Relaxed structures from a DFT study of interstitial O in amorphous In2O3

They can include metastable forms and reference structures, such as a clean host or a free molecule. Learned potentials proposed many of the starting structures, and made any amorphous part.

A periodic cell (In72O109, charge -2), relaxed in r2SCAN:
181
Lattice="13.5484 0 0 0 13.5484 0 0 0 13.5484" pbc="T T T"
O 5.371 4.731 0.074
In 0.545 2.703 0.164
In 9.552 6.414 0.161
O 10.989 10.92 0.301
In 3.792 11.334 0.266
In 11.214 3.653 0.742
In 12.87 6.642 0.714
O 2.758 9.557 0.805
O 0.769 11.385 0.807
O 1.21 0.937 1.033
O 9.875 8.329 0.965
O 12.835 8.743 0.997
O 5.6 10.874 1.229
In 12.418 12.113 1.222
O 3.135 6.397 1.276
In 4.378 8.224 1.253
In 9.271 10.376 1.425
O 4.461 2.294 1.489
O 11.16 5.644 1.536
In 9.295 0.602 1.642
O 7.204 2.999 1.605
In 3.697 4.345 1.623
In 6.682 5.114 1.698
O 8.176 12.389 1.66
In 3.146 0.668 1.82
O 6.1 7.188 1.768
O 12.937 3.124 1.99
O 10.18 2.525 2.124
O 8.526 5.942 2.084
O 0.628 6.095 2.206
O 3.094 12.119 2.187
O 11.266 13.512 2.31
In 1.774 10.584 2.696
O 5.315 13.476 2.929
In 6.089 1.872 3.038
In 12.29 9.185 2.984
O 7.811 9.952 2.954
In 6.494 11.715 2.983
O 2.299 3.828 3.096
O 5.234 4.563 3.095
In 7.427 7.908 3.098
O 3.49 8.791 3.111
O 13.093 11.195 3.082
In 10.227 6.357 3.341
In 2.087 7.155 3.282
O 10.548 10.341 3.281
In 11.928 1.763 3.365
O 8.138 1.181 3.451
In 0.349 4.469 3.459
In 8.934 3.195 3.701
O 0.786 8.883 3.68
O 2.745 0.867 3.904
O 11.915 7.371 3.934
In 3.722 12.567 4.29
O 9.043 7.731 4.378
O 5.122 10.825 4.362
O 10.254 4.667 4.481
O 3.732 6.658 4.63
In 12.068 12.155 4.584
O 12.925 0.468 4.681
In 3.168 2.799 4.661
O 12.875 3.199 4.741
In 9.042 10.528 4.715
O 2.251 11.132 4.706
O 5.156 2.255 4.823
O 7.568 12.158 4.828
O 7.391 3.969 4.857
O 6.302 7.468 4.854
O 10.277 1.94 4.977
In 5.553 5.384 5.019
O 0.906 6.055 4.979
In 4.478 8.745 4.974
In 8.908 0.274 5.293
O 10.221 12.19 5.467
In 1.005 9.76 5.661
In 12.656 6.918 5.807
In 11.243 3.651 6.023
O 3.932 4.422 6.138
O 13.233 11.356 6.121
In 0.182 1.577 6.181
O 1.793 2.777 6.207
O 7.906 9.691 6.216
In 6.057 11.295 6.179
In 2.625 6.202 6.32
In 8.169 7.541 6.302
O 2.483 8.416 6.338
O 4.606 12.981 6.284
In 5.547 1.48 6.649
O 7.587 1.094 6.701
O 12.959 8.73 6.682
In 7.813 3.809 6.892
O 6.954 5.767 6.869
O 5.041 9.538 6.87
O 10.277 7.474 7.047
O 12.239 5.329 7.088
O 12.417 2.567 7.556
O 9.762 3.884 7.577
O 1.048 0.291 7.74
In 2.954 3.393 7.843
O 3.929 1.566 7.926
O 6.228 3.083 7.934
In 3.207 13.192 7.858
O 1.753 5.262 7.963
In 0.351 11.855 7.968
O 6.89 11.861 7.987
O 9.832 0.467 8.08
In 11.369 9.123 8.069
O 2.337 11.149 8.082
O 4.117 6.852 8.203
In 3.438 8.967 8.153
In 7.74 9.996 8.343
O 7.726 7.897 8.404
In 10.678 5.968 8.503
O 9.774 10.469 8.53
In 7.724 0.108 8.6
In 13.493 4.379 8.637
In 6.131 6.444 8.714
In 10.722 2.316 8.921
O 12.291 11.004 8.945
In 10.569 12.362 8.999
O 11.959 7.566 9.335
O 1.312 2.892 9.381
O 1.851 8.112 9.537
O 3.765 4.021 9.679
O 11.643 4.275 9.702
In 2.71 6.156 9.692
In 0.533 1.026 9.815
O 4.168 9.874 9.86
O 3.557 13.113 9.933
O 11.996 0.909 10.013
O 6.413 0.984 10.008
In 5.728 3.037 9.985
O 9.265 5.99 9.981
O 0.765 12.452 10.107
O 6.496 4.971 10.239
In 2.715 11.256 10.252
O 9.296 2.504 10.4
O 7.466 9.884 10.433
O 8.502 12.829 10.406
O 0.457 5.592 10.458
O 6.144 7.56 10.533
In 0.07 7.724 10.572
In 8.337 7.76 10.665
In 12.774 11.471 11.097
O 10.845 12.145 11.091
In 8.534 4.444 11.189
In 2.696 3.07 11.26
O 9.916 9.021 11.313
In 5.575 9.502 11.309
In 9.077 10.954 11.319
In 4.884 0.072 11.445
In 8.119 1.108 11.535
In 12.093 4.998 11.598
O 3.494 5.897 11.591
O 4.548 2.199 11.671
O 13.02 9.547 11.707
O 1.326 1.494 11.754
O 7.214 3 11.938
In 11.345 0.703 12.029
In 5.601 6.242 12.093
O 5.239 11.505 12.072
O 2.097 11.149 12.18
O 7.901 6.325 12.394
O 11.583 6.901 12.528
O 0.897 7.52 12.641
O 10.165 4.557 12.66
O 12.864 12.946 12.722
O 12.167 2.472 12.807
O 5.037 8.208 12.845
O 6.509 0.45 12.898
In 11.236 8.993 12.94
In 1.427 13.165 12.935
O 9.557 0.746 13.085
In 2.03 5.867 13.056
O 8.184 10.577 13.123
O 13.443 4.823 13.22
O 2.398 3.772 13.314
In 0.99 9.553 13.268
O 3.535 13.386 13.252
In 5.846 2.573 13.425
In 6.817 12.021 13.518

A periodic cell (In72O109, charge -2), relaxed in HSE06:
181
Lattice="13.5484 0 0 0 13.5484 0 0 0 13.5484" pbc="T T T"
O 5.379 4.743 0.072
In 0.547 2.714 0.181
In 9.55 6.4 0.158
O 10.995 10.893 0.324
In 3.807 11.339 0.272
In 12.874 6.629 0.722
In 11.213 3.651 0.751
O 2.789 9.559 0.76
O 9.854 8.319 0.909
O 0.754 11.336 0.857
O 1.249 0.955 1.009
O 12.832 8.716 1.007
O 3.106 6.368 1.246
In 4.347 8.171 1.23
O 5.615 10.935 1.224
In 12.409 12.083 1.243
In 9.259 10.345 1.415
O 4.454 2.3 1.474
O 11.16 5.64 1.531
In 9.321 0.594 1.633
O 7.162 3 1.608
In 3.695 4.343 1.623
In 6.673 5.117 1.706
O 8.191 12.396 1.666
In 3.162 0.66 1.814
O 6.085 7.188 1.783
O 12.94 3.127 2.006
O 8.526 5.914 2.048
O 10.17 2.53 2.127
O 0.607 6.095 2.24
O 3.088 12.116 2.181
O 11.295 13.546 2.269
In 1.774 10.575 2.688
O 7.792 9.939 2.945
O 5.319 13.472 2.932
In 6.087 1.853 3.025
In 12.27 9.171 2.984
In 6.497 11.718 2.982
O 2.306 3.827 3.105
O 5.218 4.607 3.095
In 7.379 7.918 3.125
O 3.464 8.77 3.085
O 13.037 11.187 3.119
In 10.204 6.327 3.331
In 2.054 7.159 3.296
O 10.496 10.248 3.252
O 8.139 1.181 3.441
In 11.922 1.771 3.372
In 0.359 4.457 3.472
In 8.936 3.175 3.726
O 0.768 8.889 3.676
O 2.77 0.858 3.888
O 11.866 7.37 3.944
In 3.718 12.554 4.282
O 8.979 7.633 4.378
O 5.121 10.831 4.357
O 10.261 4.645 4.472
O 3.683 6.679 4.642
In 12.121 12.181 4.645
O 12.93 0.5 4.703
In 3.174 2.783 4.654
In 9.035 10.537 4.69
O 2.25 11.109 4.682
O 5.161 2.26 4.806
O 12.866 3.209 4.751
O 7.565 12.135 4.82
O 7.404 3.979 4.869
O 6.243 7.483 4.857
O 10.275 1.927 4.977
In 5.518 5.41 5.015
O 0.883 6.058 4.994
In 4.442 8.761 4.959
In 8.896 0.26 5.264
O 10.229 12.198 5.391
In 0.995 9.756 5.651
In 12.635 6.919 5.797
In 11.237 3.656 6.03
O 3.923 4.439 6.136
In 0.176 1.605 6.206
O 1.807 2.766 6.195
O 7.94 9.687 6.209
In 6.044 11.294 6.18
O 13.285 11.373 6.152
In 2.597 6.208 6.324
In 8.17 7.55 6.315
O 4.593 12.972 6.278
O 2.447 8.42 6.369
In 5.57 1.482 6.622
O 12.916 8.745 6.634
O 7.563 0.969 6.694
O 4.991 9.557 6.842
In 7.815 3.881 6.896
O 6.934 5.799 6.871
O 12.235 5.344 7.097
O 10.262 7.485 7.078
O 12.4 2.578 7.562
O 9.76 3.884 7.568
O 1.049 0.307 7.75
In 2.949 3.391 7.836
O 3.943 1.577 7.877
O 6.289 3.043 7.923
In 3.221 13.21 7.864
O 1.762 5.256 7.971
O 6.892 11.825 7.986
In 0.378 11.871 7.999
O 9.841 0.459 8.125
In 11.382 9.132 8.065
O 2.355 11.184 8.121
O 4.123 6.869 8.224
In 3.433 8.974 8.161
In 7.781 9.998 8.341
O 7.708 7.914 8.399
In 10.696 5.993 8.519
O 9.802 10.479 8.517
In 7.725 0.072 8.604
In 13.492 4.398 8.653
In 6.128 6.466 8.724
In 10.713 2.322 8.932
O 12.305 11.028 8.947
In 10.576 12.363 9.036
O 11.979 7.593 9.333
O 1.295 2.897 9.367
O 1.841 8.096 9.525
O 3.766 3.976 9.677
O 11.65 4.3 9.711
In 2.713 6.163 9.684
In 0.513 1.043 9.815
O 4.136 9.849 9.895
O 3.606 13.115 9.928
O 6.439 0.984 10.007
In 5.745 3.031 9.966
O 9.262 5.999 9.97
O 11.991 0.945 10.056
O 0.764 12.479 10.115
O 6.491 4.968 10.216
In 2.743 11.287 10.277
O 9.284 2.534 10.388
O 7.474 9.882 10.43
O 8.522 12.824 10.41
O 0.453 5.609 10.462
O 6.168 7.56 10.545
In 0.082 7.734 10.577
In 8.344 7.76 10.671
In 12.797 11.469 11.103
O 10.866 12.126 11.108
In 8.539 4.454 11.185
In 2.713 3.034 11.255
O 9.909 9.022 11.32
In 5.583 9.501 11.307
In 9.08 10.949 11.325
In 4.91 0.074 11.452
In 8.137 1.125 11.524
In 12.095 5.027 11.602
O 3.505 5.913 11.567
O 1.338 1.484 11.732
O 4.571 2.192 11.666
O 13.028 9.551 11.717
O 7.224 3.009 11.937
In 11.373 0.686 12.067
In 5.61 6.243 12.087
O 5.244 11.499 12.073
O 2.055 11.178 12.179
O 7.917 6.312 12.376
O 11.602 6.903 12.531
O 0.911 7.523 12.641
O 10.186 4.558 12.656
O 12.882 12.919 12.743
O 5.07 8.2 12.848
O 6.528 0.454 12.882
O 12.179 2.44 12.865
In 11.239 8.983 12.938
In 1.435 13.181 12.929
In 2.032 5.858 13.012
O 9.568 0.753 13.074
O 8.194 10.613 13.123
O 13.44 4.825 13.218
O 3.541 13.373 13.246
O 2.386 3.773 13.279
In 0.991 9.548 13.277
In 5.855 2.59 13.417
In 6.832 12.044 13.522
